Relaxed structures: Y2PTe

In Y2PTe, a fraction x of the Te atoms was replaced by Se. Every composition used one cell of 16 atoms with 4 of these sites, and the atoms and the lattice relaxed.

Y2PTe (Cmcm), relaxed in r2SCAN (VASP):
{"group": "Cmcm", "cell": {"a": 4.116, "b": 7.123, "c": 14.181}, "sites": [["P", "4a", 0, 0, 0], ["Te", "4c", 0, 0.3333, 0.25], ["Y", "8f", 0, 0.3335, 0.6048]]}

Y2PTe (Cmcm), relaxed in PBEsol (VASP):
{"group": "Cmcm", "cell": {"a": 4.055, "b": 7.019, "c": 14.037}, "sites": [["P", "4a", 0, 0, 0], ["Te", "4c", 0, 0.3333, 0.25], ["Y", "8f", 0, 0.3335, 0.6052]]}

Y8P4Te3Se (Imm2), relaxed in PBEsol (VASP):
{"group": "Imm2", "cell": {"a": 4.031, "b": 27.806, "c": 6.98}, "sites": [["P", "4d", 0, 0.122, 0.9997], ["P", "4d", 0, 0.3756, 0.0003], ["Se", "2a", 0, 0, 0.6652], ["Te", "2b", 0, 0.5, 0.6677], ["Te", "4d", 0, 0.2495, 0.3335], ["Y", "4d", 0, 0.0706, 0.3419], ["Y", "4d", 0, 0.1769, 0.6694], ["Y", "4d", 0, 0.3238, 0.6637], ["Y", "4d", 0, 0.4311, 0.325]]}

Y4P2TeSe (C2/m), relaxed in PBEsol (VASP):
{"group": "C2/m", "cell": {"a": 28.395, "b": 4.006, "c": 6.94, "beta": 104.13}, "sites": [["P", "2a", 0, 0, 0], ["P", "2d", 0, 0.5, 0.5], ["P", "4i", 0.2477, 0, 0.2484], ["Se", "4i", 0.1247, 0, 0.4596], ["Te", "4i", 0.1255, 0.5, 0.9578], ["Y", "4i", 0.0538, 0, 0.7147], ["Y", "4i", 0.0549, 0.5, 0.227], ["Y", "4i", 0.1946, 0.5, 0.3723], ["Y", "4i", 0.197, 0, 0.8526]]}

Y8P4TeSe3 (Imm2), relaxed in PBEsol (VASP):
{"group": "Imm2", "cell": {"a": 3.977, "b": 27.312, "c": 6.886}, "sites": [["P", "4d", 0, 0.1256, 0.0004], ["P", "4d", 0, 0.3721, 0.9996], ["Se", "2a", 0, 0, 0.3347], ["Se", "4d", 0, 0.2496, 0.6667], ["Te", "2b", 0, 0.5, 0.332], ["Y", "4d", 0, 0.0725, 0.6584], ["Y", "4d", 0, 0.1822, 0.3309], ["Y", "4d", 0, 0.3184, 0.336], ["Y", "4d", 0, 0.4293, 0.6747]]}

Y2PSe (Cmcm), relaxed in r2SCAN (VASP):
{"group": "Cmcm", "cell": {"a": 4.002, "b": 6.924, "c": 13.668}, "sites": [["P", "4a", 0, 0, 0], ["Se", "4c", 0, 0.3332, 0.25], ["Y", "8f", 0, 0.3336, 0.6116]]}

Y2PSe (Cmcm), relaxed in PBEsol (VASP):
{"group": "Cmcm", "cell": {"a": 3.949, "b": 6.833, "c": 13.535}, "sites": [["P", "4a", 0, 0, 0], ["Se", "4c", 0, 0.3332, 0.25], ["Y", "8f", 0, 0.3336, 0.6121]]}
